Relaxed structures: TiAl3

The amount of V in TiAl3 was varied, by putting it in place of one Ti atom (site 1 of 2) in cells of 32 and 16 atoms. In each cell the atoms and the lattice relaxed.

TiAl3 (I4/mmm), relaxed in r2SCAN+D3(BJ)-ATM:
{"group": "I4/mmm", "cell": {"a": 3.837, "c": 33.46}, "sites": [["Al", "4c", 0, 0.5, 0], ["Al", "4d", 0, 0.5, 0.25], ["Al", "4e", 0, 0, 0.1874], ["Al", "4e", 0, 0, 0.4376], ["Al", "8g", 0, 0.5, 0.1236], ["Ti", "4e", 0, 0, 0.0584], ["Ti", "4e", 0, 0, 0.3135]]}

V substituting for Ti (site 1 of 2) in TiAl3 (I4/mmm), 12.5% V, relaxed in r2SCAN:
32
Lattice="-3.8411 3.8411 0 -3.8483 -3.8483 0 -1.9242 -1.9242 16.725" pbc="T T T"
Al -3.847 -1.935 0.026
Al -5.777 -0.005 0.026
Al -1.913 -0.002 0.026
Al -3.843 1.928 0.026
V -3.848 -3.848 1.945
Ti -3.845 -0.004 1.95
Al -5.769 -1.928 2.09
Al -1.924 -1.924 2.091
Al -3.847 -1.932 4.114
Al -5.773 -0.006 4.114
Al -1.916 -0.002 4.114
Al -3.843 1.925 4.114
Ti -5.769 -1.928 6.21
Ti -1.924 -1.924 6.209
Al -3.848 -3.848 6.255
Al -3.845 -0.004 6.264
Al -3.846 -1.927 8.351
Al -5.768 -0.005 8.351
Al -1.922 -0.002 8.351
Al -3.843 1.919 8.351
Ti -3.848 -3.848 10.485
Al -5.769 -1.928 10.46
Al -1.924 -1.924 10.463
Ti -3.845 -0.004 10.486
Al -5.771 -3.85 12.597
Al -7.691 -1.93 12.597
Al -3.847 -1.926 12.597
Al -5.767 -0.006 12.597
Al -3.848 -3.848 14.656
Al -3.845 -0.004 14.657
Ti -5.769 -1.928 14.791
Ti -1.924 -1.924 14.788

V substituting for Ti (site 1 of 2) in TiAl3 (I4/mmm), 12.5% V, relaxed in PBEsol:
32
Lattice="-3.8334 3.8334 0 -3.8401 -3.8401 0 -1.92 -1.92 16.71" pbc="T T T"
Al -3.838 -1.931 0.025
Al -5.765 -0.005 0.025
Al -1.909 -0.002 0.025
Al -3.835 1.925 0.025
V -3.84 -3.84 1.94
Ti -3.837 -0.003 1.947
Al -5.757 -1.923 2.086
Al -1.92 -1.92 2.087
Al -3.839 -1.927 4.113
Al -5.761 -0.005 4.113
Al -1.913 -0.002 4.113
Al -3.835 1.921 4.113
Al -3.84 -3.84 6.249
Ti -5.757 -1.923 6.205
Ti -1.92 -1.92 6.204
Al -3.837 -0.003 6.258
Al -3.838 -1.923 8.344
Al -5.756 -0.005 8.344
Al -1.918 -0.002 8.344
Al -3.835 1.916 8.344
Ti -3.84 -3.84 10.476
Al -5.757 -1.923 10.451
Al -1.92 -1.92 10.453
Ti -3.837 -0.003 10.477
Al -5.758 -3.841 12.584
Al -7.675 -1.925 12.584
Al -3.839 -1.922 12.584
Al -5.755 -0.005 12.584
Al -3.84 -3.84 14.644
Al -3.837 -0.003 14.645
Ti -5.757 -1.923 14.78
Ti -1.92 -1.92 14.775

V substituting for Ti (site 1 of 2) in TiAl3 (I4/mmm), 12.5% V, relaxed in r2SCAN+D3(BJ)-ATM:
32
Lattice="-3.8254 3.8254 0 -3.8322 -3.8322 0 -1.9161 -1.9161 16.6531" pbc="T T T"
Al -3.83 -1.927 0.025
Al -5.753 -0.005 0.025
Al -1.905 -0.002 0.025
Al -3.827 1.92 0.025
V -3.832 -3.832 1.938
Ti -3.829 -0.003 1.942
Al -5.745 -1.919 2.082
Al -1.916 -1.916 2.083
Al -3.831 -1.924 4.096
Al -5.749 -0.005 4.096
Al -1.908 -0.002 4.096
Al -3.827 1.917 4.096
Al -3.832 -3.832 6.228
Ti -5.745 -1.919 6.183
Ti -1.916 -1.916 6.183
Al -3.829 -0.003 6.237
Al -3.83 -1.919 8.315
Al -5.744 -0.005 8.315
Al -1.914 -0.002 8.315
Al -3.827 1.912 8.315
Ti -3.832 -3.832 10.44
Al -5.745 -1.919 10.415
Al -1.916 -1.916 10.417
Ti -3.829 -0.003 10.441
Al -5.747 -3.833 12.543
Al -7.659 -1.921 12.543
Al -3.831 -1.918 12.543
Al -5.743 -0.006 12.543
Al -3.832 -3.832 14.592
Al -3.829 -0.003 14.593
Ti -5.745 -1.919 14.726
Ti -1.916 -1.916 14.723

V substituting for Ti (site 1 of 2) in TiAl3 (I4/mmm), 12.5% V, relaxed in HSE06:
32
Lattice="-3.8359 3.8359 0 -3.8444 -3.8444 0 -1.9222 -1.9222 16.7655" pbc="T T T"
Al -3.842 -1.933 0.027
Al -5.769 -0.006 0.027
Al -1.911 -0.002 0.027
Al -3.838 1.925 0.027
V -3.844 -3.844 1.938
Ti -3.84 -0.004 1.945
Al -5.762 -1.926 2.092
Al -1.922 -1.922 2.094
Al -3.843 -1.93 4.121
Al -5.766 -0.007 4.121
Al -1.915 -0.002 4.121
Al -3.838 1.921 4.121
Ti -5.762 -1.926 6.22
Ti -1.922 -1.922 6.221
Al -3.844 -3.844 6.269
Al -3.84 -0.004 6.279
Al -3.842 -1.925 8.369
Al -5.761 -0.006 8.369
Al -1.92 -0.003 8.369
Al -3.839 1.916 8.369
Ti -3.844 -3.844 10.514
Al -5.762 -1.926 10.486
Al -1.922 -1.922 10.49
Ti -3.84 -0.004 10.515
Al -5.764 -3.846 12.631
Al -7.682 -1.929 12.631
Al -3.843 -1.924 12.631
Al -5.76 -0.007 12.631
Al -3.844 -3.844 14.696
Al -3.84 -0.004 14.697
Ti -5.762 -1.926 14.834
Ti -1.922 -1.922 14.836

V substituting for Ti (site 1 of 2) in TiAl3 (I4/mmm), 25% V, relaxed in r2SCAN:
16
Lattice="0 -3.8359 0 -3.8359 0 0 1.918 -1.918 -16.6539" pbc="T T T"
Al -1.918 -3.836 -16.605
Al 0 -1.918 -16.605
V -1.918 -1.918 -14.712
Al 0 -3.836 -14.567
Al -1.918 -3.836 -12.577
Al 0 -1.918 -12.577
Ti 0 -3.836 -10.496
Al -1.918 -1.918 -10.427
Al -1.918 -3.836 -8.349
Al 0 -1.918 -8.349
Al 0 -3.836 -6.238
Ti -1.918 -1.918 -6.218
Al -1.918 -3.836 -4.104
Al 0 -1.918 -4.104
Al -1.918 -1.918 -2.04
Ti 0 -3.836 -1.916

V substituting for Ti (site 1 of 2) in TiAl3 (I4/mmm), 25% V, relaxed in PBEsol:
16
Lattice="0 -3.8278 0 -3.8278 0 0 1.9139 -1.9139 -16.6469" pbc="T T T"
Al -1.914 -3.828 -16.597
Al 0 -1.914 -16.597
V -1.914 -1.914 -14.708
Al 0 -3.828 -14.564
Al -1.914 -3.828 -12.569
Al 0 -1.914 -12.569
Ti 0 -3.828 -10.49
Al -1.914 -1.914 -10.423
Al -1.914 -3.828 -8.345
Al 0 -1.914 -8.345
Al 0 -3.828 -6.237
Ti -1.914 -1.914 -6.216
Al -1.914 -3.828 -4.105
Al 0 -1.914 -4.105
Al -1.914 -1.914 -2.039
Ti 0 -3.828 -1.914

V substituting for Ti (site 1 of 2) in TiAl3 (I4/mmm), 25% V, relaxed in r2SCAN+D3(BJ)-ATM:
16
Lattice="0 -3.8198 0 -3.8198 0 0 1.9099 -1.9099 -16.5845" pbc="T T T"
Al -1.91 -3.82 -16.536
Al 0 -1.91 -16.536
V -1.91 -1.91 -14.649
Al 0 -3.82 -14.506
Al -1.91 -3.82 -12.524
Al 0 -1.91 -12.524
Ti 0 -3.82 -10.452
Al -1.91 -1.91 -10.385
Al -1.91 -3.82 -8.314
Al 0 -1.91 -8.314
Al 0 -3.82 -6.212
Ti -1.91 -1.91 -6.193
Al -1.91 -3.82 -4.087
Al 0 -1.91 -4.087
Al -1.91 -1.91 -2.032
Ti 0 -3.82 -1.909

V substituting for Ti (site 1 of 2) in TiAl3 (I4/mmm), 25% V, relaxed in HSE06:
16
Lattice="0 -3.831 0 -3.831 0 0 1.9155 -1.9155 -16.6885" pbc="T T T"
Al -1.915 -3.831 -16.64
Al 0 -1.915 -16.64
V -1.915 -1.915 -14.754
Al 0 -3.831 -14.595
Al -1.915 -3.831 -12.604
Al 0 -1.915 -12.604
Ti 0 -3.831 -10.524
Al -1.915 -1.915 -10.449
Al -1.915 -3.831 -8.368
Al 0 -1.915 -8.368
Al 0 -3.831 -6.25
Ti -1.915 -1.915 -6.229
Al -1.915 -3.831 -4.11
Al 0 -1.915 -4.11
Al -1.915 -1.915 -2.038
Ti 0 -3.831 -1.91
